Relaxed crystal structures

Li4Ni3Fe3Sn2O16 (Cm), relaxed in r2SCAN+U:
{"group": "Cm", "cell": {"a": 10.268, "b": 5.762, "c": 9.555, "beta": 90.43}, "sites": [["Li", "2a", 0, 0, 0], ["Li", "2a", 0.011, 0, 0.5021], ["Li", "2a", 0.3567, 0, 0.405], ["Li", "2a", 0.6679, 0, 0.9005], ["Ni", "2a", 0.8377, 0, 0.2207], ["Ni", "4b", 0.4243, 0.2471, 0.7207], ["Fe", "2a", 0.179, 0, 0.722], ["Fe", "4b", 0.0921, 0.2532, 0.2213], ["Sn", "2a", 0.3335, 0, 0.9963], ["Sn", "2a", 0.686, 0, 0.4989], ["O", "2a", -0.003, 0, 0.3156], ["O", "2a", 0.1636, 0, 0.1015], ["O", "2a", 0.3557, 0, 0.6177], ["O", "2a", 0.4852, 0, 0.8474], ["O", "2a", 0.5336, 0, 0.3547], ["O", "2a", 0.6827, 0, 0.1132], ["O", "2a", 0.8582, 0, 0.6049], ["O", "2a", 0.997, 0, 0.8139], ["O", "4b", 0.1029, 0.2324, 0.6069], ["O", "4b", 0.2617, 0.2785, 0.3397], ["O", "4b", 0.2551, 0.2211, 0.8403], ["O", "4b", 0.4199, 0.2638, 0.1082]]}

Li4Ni3V2Sb3O16 (Cm), relaxed in r2SCAN+U:
{"group": "Cm", "cell": {"a": 10.423, "b": 6.022, "c": 9.599, "beta": 91.9}, "sites": [["Li", "2a", 0, 0, 0], ["Li", "2a", 0.0178, 0, 0.5203], ["Li", "2a", 0.3086, 0, 0.6134], ["Li", "2a", 0.6656, 0, 0.0979], ["Ni", "2a", 0.1637, 0, 0.2888], ["Ni", "4b", 0.0703, 0.2472, 0.7981], ["V", "2a", 0.3138, 0, 0.0039], ["V", "2a", 0.625, 0, 0.5415], ["Sb", "2a", 0.8161, 0, 0.7899], ["Sb", "4b", 0.409, 0.2483, 0.2895], ["O", "2a", 0.1573, 0, 0.9109], ["O", "2a", 0.3329, 0, 0.4019], ["O", "2a", 0.4769, 0, 0.169], ["O", "2a", 0.4986, 0, 0.6446], ["O", "2a", 0.6582, 0, 0.8959], ["O", "2a", 0.8414, 0, 0.4022], ["O", "2a", 0.9797, 0, 0.6963], ["O", "2a", 0.9908, 0, 0.1872], ["O", "4b", 0.0691, 0.2516, 0.4064], ["O", "4b", 0.2255, 0.287, 0.6527], ["O", "4b", 0.2572, 0.2281, 0.1667], ["O", "4b", 0.3994, 0.2591, 0.9058]]}

Li4Ni3Sn3Sb2O16 (Cm), relaxed in r2SCAN+U:
{"group": "Cm", "cell": {"a": 10.516, "b": 6.077, "c": 9.619, "beta": 89.87}, "sites": [["Li", "2a", 0, 0, 0], ["Li", "2a", 0.0861, 0, 0.4592], ["Li", "2a", 0.3324, 0, 0.3959], ["Li", "2a", 0.6582, 0, 0.9139], ["Ni", "2a", 0.1585, 0, 0.7214], ["Ni", "4b", 0.0722, 0.2571, 0.2139], ["Sn", "2a", 0.8191, 0, 0.2192], ["Sn", "4b", 0.4022, 0.2482, 0.711], ["Sb", "2a", 0.3169, 0, 0.9956], ["Sb", "2a", 0.6459, 0, 0.4851], ["O", "2a", 0.1576, 0, 0.0953], ["O", "2a", 0.321, 0, 0.6018], ["O", "2a", 0.4703, 0, 0.8464], ["O", "2a", 0.5063, 0, 0.3521], ["O", "2a", 0.6597, 0, 0.1105], ["O", "2a", 0.8076, 0, 0.6063], ["O", "2a", 0.9874, 0, 0.3073], ["O", "2a", 0.9867, 0, 0.811], ["O", "4b", 0.0712, 0.2507, 0.5977], ["O", "4b", 0.2283, 0.2748, 0.3606], ["O", "4b", 0.2509, 0.2208, 0.8498], ["O", "4b", 0.4035, 0.2466, 0.0928]]}

Li4Ni3Mn3W2O16 (Cm), relaxed in r2SCAN+U:
{"group": "Cm", "cell": {"a": 10.288, "b": 5.771, "c": 9.617, "beta": 91.65}, "sites": [["Li", "2a", 0, 0, 0], ["Li", "2a", 0.018, 0, 0.4959], ["Li", "2a", 0.345, 0, 0.5737], ["Li", "2a", 0.662, 0, 0.082], ["Ni", "2a", 0.8314, 0, 0.7738], ["Ni", "4b", 0.4241, 0.2454, 0.275], ["Mn", "2a", 0.1777, 0, 0.2696], ["Mn", "4b", 0.0893, 0.2535, 0.7704], ["W", "2a", 0.3367, 0, 0.0038], ["W", "2a", 0.6925, 0, 0.4948], ["O", "2a", 0.0037, 0, 0.683], ["O", "2a", 0.0139, 0, 0.1845], ["O", "2a", 0.1631, 0, 0.8937], ["O", "2a", 0.3319, 0, 0.3732], ["O", "2a", 0.4778, 0, 0.1311], ["O", "2a", 0.5283, 0, 0.6433], ["O", "2a", 0.6617, 0, 0.8752], ["O", "2a", 0.8416, 0, 0.3989], ["O", "4b", 0.1017, 0.2549, 0.3944], ["O", "4b", 0.2497, 0.2133, 0.1443], ["O", "4b", 0.249, 0.2763, 0.6287], ["O", "4b", 0.3996, 0.2459, 0.9071]]}

Li4Ni3Fe3W2O16 (Cm), relaxed in r2SCAN+U:
{"group": "Cm", "cell": {"a": 10.143, "b": 5.899, "c": 9.598, "beta": 91.25}, "sites": [["Li", "2a", 0, 0, 0], ["Li", "2a", -0.0013, 0, 0.4984], ["Li", "2a", 0.3328, 0, 0.5769], ["Li", "2a", 0.671, 0, 0.0805], ["Ni", "2a", 0.8298, 0, 0.7745], ["Ni", "4b", 0.4144, 0.2442, 0.2749], ["Fe", "2a", 0.1715, 0, 0.2634], ["Fe", "4b", 0.0888, 0.2573, 0.7683], ["W", "2a", 0.3439, 0, -0.0021], ["W", "2a", 0.6676, 0, 0.495], ["O", "2a", 0.0035, 0, 0.6873], ["O", "2a", -0.005, 0, 0.1876], ["O", "2a", 0.175, 0, 0.9047], ["O", "2a", 0.3335, 0, 0.3743], ["O", "2a", 0.4817, 0, 0.1363], ["O", "2a", 0.5178, 0, 0.6368], ["O", "2a", 0.6623, 0, 0.8792], ["O", "2a", 0.8241, 0, 0.4023], ["O", "4b", 0.0821, 0.2604, 0.3985], ["O", "4b", 0.2615, 0.2204, 0.1398], ["O", "4b", 0.2366, 0.278, 0.6339], ["O", "4b", 0.4148, 0.2403, 0.9003]]}

Li4Ni3MnFe2W2O16 (Cm), relaxed in r2SCAN+U:
{"group": "Cm", "cell": {"a": 10.191, "b": 5.87, "c": 9.559, "beta": 90}, "sites": [["Li", "2a", 0, 0, 0], ["Li", "2a", 0.0006, 0, 0.498], ["Li", "2a", 0.3304, 0, 0.5749], ["Li", "2a", 0.6578, 0, 0.0831], ["Ni", "2a", 0.8254, 0, 0.7761], ["Ni", "4b", 0.4141, 0.2461, 0.2746], ["Mn", "2a", 0.1715, 0, 0.2681], ["Fe", "4b", 0.0879, 0.2549, 0.7672], ["W", "2a", 0.3359, 0, -0.0008], ["W", "2a", 0.67, 0, 0.4937], ["O", "2a", 0.0001, 0, 0.6874], ["O", "2a", 0.0068, 0, 0.1859], ["O", "2a", 0.1701, 0, 0.8997], ["O", "2a", 0.3227, 0, 0.3744], ["O", "2a", 0.4725, 0, 0.1337], ["O", "2a", 0.5183, 0, 0.631], ["O", "2a", 0.6535, 0, 0.8801], ["O", "2a", 0.8289, 0, 0.4039], ["O", "4b", 0.0937, 0.253, 0.3953], ["O", "4b", 0.2464, 0.2119, 0.1448], ["O", "4b", 0.2371, 0.2786, 0.6354], ["O", "4b", 0.4056, 0.2441, 0.904]]}
